Relaxed structures: amorphous Zn75Sn20In5 oxide

A learned potential made each cell by melting and quenching, and DFT then relaxed it at 0 K.

A cell of the glass, with its volume free (In2O55Sn9Zn34), relaxed in r2SCAN+rVV10:
100
Lattice="10.7247 0 0 0 10.7247 0 0 0 10.7247" pbc="T T T"
Zn 6.949 0.717 0.466
O 9.752 4.81 0.466
Zn 3.868 2.073 0.581
In 1.036 4.049 0.658
O 3.591 8.054 0.745
Zn 10.034 1.108 0.779
O 7.084 6.833 0.835
Zn 9.382 6.829 0.82
O 8.349 1.866 1.205
Zn 1.998 7.277 1.321
O 6.533 4.368 1.406
O 6.327 9.807 1.396
O 0.254 10.173 1.453
Zn 8.492 3.876 1.624
O 3.475 0.471 1.737
Zn 4.291 9.441 1.727
Zn 1.653 0.793 1.943
O 0.465 2.402 1.857
O 1.729 5.417 2.089
O 3.898 3.03 2.354
O 10.076 7.593 2.496
Zn 5.907 3.053 2.645
Sn 6.44 6.154 2.62
O 4.518 6.772 2.958
In 3.519 4.9 3.104
O 8.309 5.566 3.135
Zn 8.265 1.406 3.181
O 6.238 1.233 3.274
O 1.847 8.193 3.253
Sn 0.003 9.431 3.293
O 8.679 10.286 3.33
Zn 4.164 1.218 3.372
Sn 6.687 9.818 3.433
Zn 0.757 6.444 3.547
O 8.995 3.076 3.64
Zn 0.154 2.454 3.732
O 4.624 9.455 3.66
O 7.073 7.837 3.774
O 0.88 0.489 3.876
O 5.641 4.599 3.933
Zn 8.961 7.361 4.126
Sn 3.494 7.847 4.514
O 2.604 5.908 4.697
Sn 8.632 4.625 4.899
O 10.393 5.585 4.929
O 10.244 8.579 5.022
O 3.724 1.398 5.21
Zn 1.829 1.032 5.51
O 0.828 2.899 5.461
O 6.43 9.979 5.469
Zn 5.354 5.45 5.633
Zn 4.575 10.385 5.677
Zn 1.25 4.785 5.8
O 7.4 5.953 5.843
O 2.956 9.332 5.78
Zn 6.778 7.954 5.887
O 4.898 7.287 6.082
O 8.448 3.563 6.543
Zn 4.52 2.423 6.634
Zn 10.033 2.426 6.638
Zn 10.049 9.689 6.562
O 9.158 0.673 6.788
O 8.134 8.794 7.046
Zn 7.335 0.033 7.054
O 5.039 4.231 7.1
O 1.118 0.38 7.163
O 2.027 5.513 7.337
O 5.734 1.158 7.464
Zn 7.153 4.824 7.543
Zn 2.075 9.396 7.497
O 2.965 2.689 7.912
O 0.032 8.432 8.094
Zn 5.008 7.302 8.254
O 9.961 5.895 8.44
Sn 8.796 7.55 8.413
O 2.785 7.822 8.427
Sn 3.386 4.563 8.478
O 10.555 2.677 8.594
O 7.034 6.585 8.572
Zn 9.363 0.967 8.748
Sn 1.122 6.697 8.782
Sn 1.612 1.457 8.863
Zn 6.678 2.248 8.935
Zn 4.978 0.164 8.986
O 3.001 10.649 9.039
O 7.638 0.517 9.309
O 7.495 3.915 9.265
Zn 9.452 4.178 9.266
O 5.428 8.982 9.253
O 4.698 5.679 9.429
O 0.11 0.362 9.837
O 1.946 5.122 9.853
Zn 3.427 8.933 9.88
O 8.792 8.377 10.249
O 5.394 1.608 10.333
Zn 6.453 5.344 10.285
Zn 10.654 9.225 10.381
O 2.146 2.415 10.553
O 0.639 7.438 10.648
Zn 6.77 8.53 10.625

A cell of the glass, with its volume free (In2O54Sn9Zn33), relaxed in r2SCAN+rVV10:
98
Lattice="10.6863 0 0 0 10.6863 0 0 0 10.6863" pbc="T T T"
Zn 6.089 3.594 0.212
O 10.149 4.441 0.204
Zn 4.974 10.355 0.239
O 2.925 5.722 0.358
Zn 10.008 2.278 0.466
Zn 8.235 9.755 0.594
Zn 2.77 2.371 0.664
O 0.844 7.338 0.683
Zn 3.05 7.614 0.74
O 7.82 3.049 0.964
O 7.573 6.264 1.033
Sn 1.097 5.366 1.169
O 6.465 9.732 1.189
O 3.837 0.915 1.336
Zn 5.592 6.155 1.473
Sn 8.651 4.75 1.688
O 1.92 3.627 1.913
O 5.284 4.262 2.014
O 1.516 10.189 2.008
Zn 0.282 8.455 2.119
O 9.43 9.618 2.086
O 4.54 7.582 2.188
O 10.079 2.177 2.436
O 10.261 5.538 2.55
Zn 8.074 2.054 2.721
Zn 10.564 0.366 2.808
Zn 3.462 4.483 2.766
Zn 5.935 8.993 2.81
Sn 3.174 0.062 3.072
O 2.123 6.037 3.058
Zn 0.969 2.766 3.45
O 7.952 3.998 3.462
Zn 3.38 7.384 3.742
O 7.682 0.707 3.918
Zn 6.044 4.177 3.868
O 0.122 7.943 3.944
O 7.353 8.163 3.875
Zn 8.632 9.639 3.922
O 4.959 10.369 3.931
O 2.511 1.67 4.038
O 2.703 9.137 4.339
Sn 0.426 6.042 4.363
O 4.207 4.267 4.546
O 10.188 -0.001 4.787
O 0.225 3.984 4.769
Zn 6.305 0.743 5.145
Zn 0.878 9.326 5.089
Zn 3.708 2.554 5.331
Zn 8.892 4.147 5.252
O 4.921 7.217 5.262
O 9.296 6.109 5.424
Sn 7.018 6.948 5.371
O 6.763 4.993 5.616
Zn 4.386 9.159 5.601
O 1.889 5.896 5.88
Zn 3.968 5.608 6.032
Zn 9.45 1.097 6.313
O 5.442 2.127 6.301
Zn 1.272 4.033 6.395
O 8.315 2.812 6.519
O 5.94 10.085 6.524
O 7.885 7.991 6.801
O 0.612 8.522 6.813
O 2.645 2.77 6.878
Zn 9.689 7.412 6.898
O 3.421 9.606 7.227
Sn 6.633 3.728 7.34
O 4.87 4.769 7.546
Zn 1.446 6.9 7.548
O 0.411 0.96 7.565
O 8.398 0.181 7.795
In 4.602 0.763 7.768
Zn 1.593 9.985 7.764
Sn 7.087 9.366 8.068
O 0.529 3.841 8.163
O 7.874 5.027 8.44
O 3.117 6.714 8.365
O 10.429 6.559 8.51
Sn 1.679 2.257 8.585
O 5.849 7.882 8.641
Zn 3.998 8.433 8.687
Zn 9.737 4.754 8.851
Zn 9.982 0.123 9.005
O 2.959 0.755 9.004
O 6.206 2.746 9.085
O 5.958 0.007 9.224
Sn 3.842 5.118 9.265
Zn 7.456 1.361 9.371
O 0.666 9.569 9.521
In 7.211 6.634 9.603
O 8.386 8.478 9.649
O 3.121 3.351 9.697
Zn 10.394 7.954 9.825
O 5.532 5.445 10.269
O 8.893 0.808 10.461
O 1.04 1.708 10.479
O 3.485 9.138 10.453
Zn 1.962 10.467 10.678

A cell of the glass, with its volume free (In2O54Sn9Zn33), relaxed in r2SCAN+rVV10:
98
Lattice="10.5723 0 0 0 10.5723 0 0 0 10.5723" pbc="T T T"
Zn 5.14 2.314 0.008
O 1.161 10.34 0.014
O 9.637 4.009 0.175
Zn 8.317 7.91 0.276
O 1.266 7.204 0.381
Sn 5.29 9.447 0.62
O 4.204 5.273 0.766
Zn 3.179 6.968 0.81
O 1.409 2.537 0.866
O 6.702 3.15 0.958
Zn 7.612 1.452 1.072
Sn 2.315 0.809 1.293
O 9.505 1.054 1.395
Zn 5.972 6.095 1.447
O 3.915 2.081 1.584
Zn 2.995 3.93 1.713
O 6.52 0.047 1.811
Zn 10.232 3.012 1.789
O 1.148 4.946 1.815
O 8.877 8.738 1.884
O 3.765 10.044 1.893
O 5.963 8.035 1.983
O 2.984 7.208 2.736
Zn 10.129 10.047 2.796
Zn 6.994 3.609 2.901
O 1.41 0.154 2.966
Zn 5.071 0.873 2.955
Zn 1.126 6.521 2.967
O 8.919 3.385 3.159
Zn 2.645 9.019 3.243
Sn 7.31 9.12 3.196
O 6.252 5.395 3.3
O 3.529 4.365 3.569
Zn 4.338 6.154 3.566
O 5.987 2.29 3.926
O 0.63 8.189 3.986
O 8.665 10.389 4.03
Zn 1.861 4.351 4.421
O 7.844 7.566 4.425
O 5.911 10.087 4.412
O 0.228 5.388 4.515
O 0.86 2.631 4.67
Zn 9.65 6.997 4.708
Zn 1.961 0.875 4.754
Zn 4.54 3.241 4.822
Sn 9.647 3.585 5.011
O 2.982 9.524 5.109
O 4.984 7.065 5.22
Zn 6.833 1.164 5.28
Sn 6.755 6.081 5.273
O 3.41 1.872 5.632
Zn 4.844 9.039 5.644
O 8.409 5.055 5.66
Zn 9.219 0.141 5.831
O 8.575 2.047 5.95
Sn 1.349 8.617 5.946
O 5.567 4.515 6.043
O 0.568 10.524 6.021
O 2.495 4.549 6.333
Zn 3.98 5.783 6.469
O 10.292 7.518 6.526
Zn 1.72 2.809 6.581
O 2.453 7.117 6.688
O 10.425 3.823 6.999
O 6.002 1.399 7.134
O 8.102 9.925 7.229
In 0.978 5.683 7.295
O 7.412 6.838 7.304
Zn 4.119 1.74 7.526
Zn 6.145 3.472 7.569
O 5.216 9.046 7.583
Zn 8.695 5.333 7.667
Zn 8.903 8.228 7.682
Zn 1.213 0.367 7.874
Zn 9.007 2.464 7.865
O 1.782 9.144 8.041
O 2.345 1.851 8.185
Zn 3.501 8.202 8.245
O 4.362 6.236 8.331
Sn 6.552 10.465 8.419
O 7.776 3.831 8.465
O 10.396 1.476 8.781
O 10.085 6.172 8.832
O 4.737 3.205 8.91
In 6.075 7.177 8.861
O 1.785 4.655 9.274
Zn 3.775 4.775 9.448
Zn 1.238 2.756 9.502
O 9.592 8.877 9.54
O 7.87 0.949 9.648
Zn 0.989 8.539 9.686
O 5.091 0.435 9.847
O 6.825 8.895 9.844
Sn 9.701 0.217 10.174
O 4.125 8.152 10.189
Zn 7.764 4.301 10.355
Sn 0.406 5.45 10.536
O 7.233 6.235 10.496

A cell of the glass, with its volume free (In2O55Sn9Zn34), relaxed in r2SCAN+rVV10:
100
Lattice="10.7585 0 0 0 10.7585 0 0 0 10.7585" pbc="T T T"
O 4.286 8.38 0.038
Sn 9.537 1.791 0.181
O 5.178 2.855 0.209
O 0.886 7.478 0.427
Zn 10.673 9.302 0.609
O 9.006 10.618 0.589
O 3.224 5.505 0.78
Zn 4.966 4.676 0.862
Zn 2.763 7.55 0.857
Zn 10.253 6.116 1.082
O 0.532 1.909 1.191
Zn 7.341 6.973 1.209
Zn 5.012 1.292 1.332
Zn 5.573 9.169 1.321
O 3.157 1.389 1.661
O 8.241 2.169 1.75
O 8.5 5.682 2.018
Zn 7.866 0.225 2.148
O 0.686 9.909 2.232
O 5.919 0.025 2.448
O 6.047 7.728 2.537
O 5.885 4.477 2.6
Zn 2.351 5.585 2.563
Sn 1.549 0.944 2.667
Sn 7.844 3.913 2.66
O 0.451 5.468 2.671
O 2.98 7.559 2.815
O 8.333 9.272 2.943
Zn 1.819 8.753 3.673
Zn 10.02 9.649 3.689
Zn 0.292 3.966 3.979
O 1.268 2.351 4.066
O 6.842 2.555 4.06
O 3.55 5.013 4.085
O 9.12 3.914 4.177
Sn 7.022 8.383 4.162
Zn 5.917 0.771 4.299
Sn 5.088 3.73 4.309
Zn 10.04 6.437 4.27
Zn 4.125 7.067 4.289
O 1.993 10.604 4.387
O 0.162 8.185 4.513
O 9.791 0.613 4.568
O 4.378 1.907 4.732
Zn 8.694 2.167 4.828
O 8.238 6.968 4.916
O 6.857 10.139 5.328
O 0.485 5.298 5.438
O 5.576 7.621 5.384
Sn 0.81 1.018 5.61
Zn 2.378 5.249 5.766
O 2.678 7.201 5.765
O 5.984 4.632 5.913
Zn 6.919 6.41 6.237
Zn 0.765 8.146 6.354
Zn 8.698 10.614 6.457
O 8.094 1.747 6.63
Zn 3.859 1.776 6.573
O 0.18 2.665 6.619
Zn 7.317 3.495 6.79
O 3.261 3.78 6.808
O 10.658 10.316 6.791
Zn 10.369 5.346 7.132
O 2.185 0.96 7.18
Zn 6.056 10.086 7.163
Zn 3.527 7.868 7.295
O 10.152 7.259 7.428
Zn 4.777 4.689 7.581
O 5.242 1.09 7.723
Zn 1.714 2.944 7.768
O 8.894 4.276 7.771
Zn 9.467 2.303 7.928
O 1.868 8.685 8.013
O 7.815 9.775 8.027
O 7.067 6.702 8.158
O 4.908 8.893 8.189
O 6.266 3.803 8.514
Sn 0.971 10.485 8.531
O 4.13 6.239 8.572
O 1.096 5.536 8.688
In 8.746 8.025 8.724
O 10.669 1.427 9.219
Zn 0.733 7.418 9.164
Sn 5.982 1.993 9.359
O 7.948 1.666 9.537
In 7.929 4.991 9.512
Sn 5.596 7.382 9.479
O 10.408 9.239 9.477
O 2.139 3.332 9.616
Zn 4.033 10.032 9.59
Zn 2.814 5.215 9.658
Zn 0.358 4.201 9.824
O 2.349 0.043 9.946
Zn 7.603 10.35 9.946
O 9.151 6.566 10.225
O 5.63 0.219 10.374
O 7.023 8.467 10.535
O 9.488 3.813 10.598
Zn 2.216 1.822 10.746
O 6.261 5.811 10.668

A cell of the glass, with its volume free (In2O54Sn9Zn33), relaxed in r2SCAN+rVV10:
98
Lattice="10.5761 0 0 0 10.5761 0 0 0 10.5761" pbc="T T T"
O 7.024 3.299 0.343
Zn 1.529 9.875 0.309
O 4.307 5.094 0.555
O 9.672 3.567 0.693
Zn 6.182 1.579 0.794
Zn 3.164 1.776 0.882
O 1.722 6.462 0.887
O 9.52 8.603 0.946
Sn 5.526 6.596 1.086
Zn 10.41 6.826 1.095
Zn 7.799 9.419 1.26
Zn 2.401 4.712 1.385
Zn 0.197 2.143 1.524
O 6.048 10.281 1.533
O 4.742 2.106 1.837
Sn 8.062 4.287 1.808
O 6.797 7.868 1.93
O 1.305 9.38 2.147
Zn 4.902 3.88 2.172
O 6.32 5.197 2.422
O 9.203 5.878 2.427
Zn 2.269 7.709 2.353
O 2.005 2.337 2.471
O 4.197 7.49 2.488
Zn 10.043 9.6 2.932
O 10.264 1.017 3.026
Zn 1.81 0.43 3.123
O 7.737 2.798 3.102
Sn 5.399 9.136 3.115
O 3.35 4.705 3.165
Zn 7.93 7.362 3.518
O 8.221 9.409 3.579
O 3.548 9.989 3.63
O 1.397 6.797 3.861
Zn 4.605 6.116 4.003
Zn 10.366 5.7 4.184
In 9.484 2.493 4.314
Sn 2.486 3.258 4.323
O 6.061 7.552 4.34
O 0.485 3.89 4.376
O 4.414 2.347 4.643
Zn 6.304 3.047 4.654
O 5.739 10.163 4.914
O 1.9 1.275 5.023
O 0.248 9.102 4.959
O 8.825 6.568 5.145
Zn 7.774 10.475 5.202
Sn 3.911 0.516 5.339
O 5.618 4.848 5.251
Sn 1.893 7.806 5.479
O 8.067 3.557 5.594
O 3.786 7.017 5.739
O 9.437 1.041 5.87
Zn 7.458 5.397 5.919
O 2.826 4.257 6.07
Zn 9.338 8.159 6.146
Sn 0.635 0.079 6.249
In 5.67 8.281 6.201
O 2.535 9.523 6.307
O 7.652 9.085 6.669
O 6.791 1.26 6.81
Sn 4.413 5.289 6.833
O 0.779 6.745 6.758
O 3.841 1.025 7.241
Zn 8.423 2.403 7.159
Zn 1.429 4.961 7.208
O 6.122 6.417 7.339
O 10.208 9.238 7.591
Zn 5.285 1.993 7.929
O 1.215 0.767 8.011
O 5.224 9.248 7.979
O 0.46 3.682 8.147
O 5.103 3.885 8.248
Sn 7.062 10.358 8.224
Zn 2.973 10.218 8.35
O 3.098 5.777 8.373
O 8.271 3.833 8.503
Zn 0.517 7.701 8.461
O 8.649 0.965 8.816
Zn 5.974 7.584 8.933
Zn 10.247 10.511 9.076
Zn 1.222 2.294 9.198
Zn 9.854 4.714 9.175
Zn 6.662 4.513 9.275
O 1.91 8.693 9.334
O 5.902 0.897 9.53
Zn 3.631 4.234 9.5
O 10.031 6.53 9.624
O 7.345 8.987 9.686
Zn 2.86 7.087 9.882
Zn 8.585 2.447 9.992
Zn 8.484 7.525 10.075
O 6.961 6.186 10.217
O 4.625 7.876 10.348
O 3.221 0.197 10.37
Zn 4.916 9.866 10.423
O 2.325 3.299 10.489
O 0.411 0.959 10.567

A cell of the glass, with its volume free (In4O55Sn8Zn33), relaxed in r2SCAN+rVV10:
100
Lattice="10.7832 0 0 0 10.7832 0 0 0 10.7832" pbc="T T T"
O 3.103 1.198 0.3
O 1.97 6.952 0.268
O 8.422 1.464 0.395
O 6.672 6.284 0.418
O 8.359 4.101 0.602
Sn 4.2 10.261 0.815
Zn 9.688 10.476 0.895
Sn 3.611 3.046 1.035
In 3.907 6.966 0.964
Sn 6.416 4.424 1.122
Zn 0.263 6.873 1.304
O 5.128 8.519 1.272
O 5.537 2.627 1.366
Sn 9.683 2.795 1.444
O 0.363 8.991 1.429
O 8.098 9.483 1.525
O 4.328 4.96 1.643
Zn 6.973 1.198 1.651
Zn 1.598 0.875 1.774
O 10.528 1.019 2.151
O 5.515 0.141 2.349
O 2.339 2.623 2.474
O 2.819 10.245 2.453
Zn 6.367 9.137 2.591
O 10.546 3.962 2.945
O 8.204 2.193 3.01
O 6.9 4.693 3.02
Zn 9.098 8.613 2.992
O 3.072 7.173 3.117
O 10.43 7.158 3.168
In 1.528 8.608 3.153
Zn 3.914 5.341 3.546
Zn 4.171 0.242 3.744
O 7.333 8.116 3.878
Zn 9.698 1.093 4.039
Zn 6.922 6.319 4.016
Sn 1.302 3.272 4.114
Zn 10.139 5.6 4.22
O 8.867 10.157 4.334
Sn 7.689 3.495 4.477
O 2.999 4.149 4.716
O 0.734 1.51 4.773
O 5.158 6.171 4.771
O 4.934 9.413 4.786
Zn 3.994 7.724 4.879
O 8.381 5.38 5.099
O 1.12 8.918 5.145
O 3.598 1.158 5.263
O 0.546 4.641 5.521
Zn 10.107 9.318 5.542
In 7.006 9.423 5.544
O 9.094 2.55 5.565
O 6.115 3.407 5.622
Zn 4.259 2.803 5.783
Zn 3.983 10.397 6.35
Zn 5.499 5.121 6.382
O 6.814 0.498 6.489
Zn 1.124 0.836 6.541
Zn 2.382 5.215 6.523
O 3.101 7.164 6.607
O 8.62 8.384 6.64
Zn 8.578 1.142 6.884
Zn 8.164 6.477 6.889
Zn 1.72 8.499 6.999
O 10.11 10.648 7.041
In 10.145 3.708 7.084
O 3.985 4.177 7.202
O 2.32 10.353 7.391
O 6.296 6.452 7.511
O 5.248 9.329 7.493
O 0.838 2.289 7.874
Zn 4.58 7.591 7.901
O 9.228 5.337 7.952
O 4.526 1.382 8.349
O 1.361 5.125 8.27
Sn 6.082 0.126 8.385
O 8.937 2.393 8.35
O 0.415 8.11 8.437
Sn 9.453 9.237 8.442
Zn 4.565 3.288 8.791
Zn 10.643 6.271 8.863
O 7.945 10.511 8.905
Zn 2.968 0.342 9.053
Zn 10.356 1.369 9.288
Zn 6.14 5.879 9.326
Zn 1.328 3.458 9.381
Zn 2.599 5.848 9.515
O 4.329 6.65 9.592
O 8.375 7.947 9.597
Zn 7.871 2.919 9.787
O 6.155 3.914 9.771
O 10.528 10.313 9.887
O 3.119 3.866 10.087
O 3.02 9.515 10.148
Zn 1.216 8.854 10.344
O 5.796 10.533 10.361
Zn 7.275 9.225 10.563
O 0.249 2.627 10.727
O 10.304 5.882 10.717
Zn 8.519 6.304 10.708
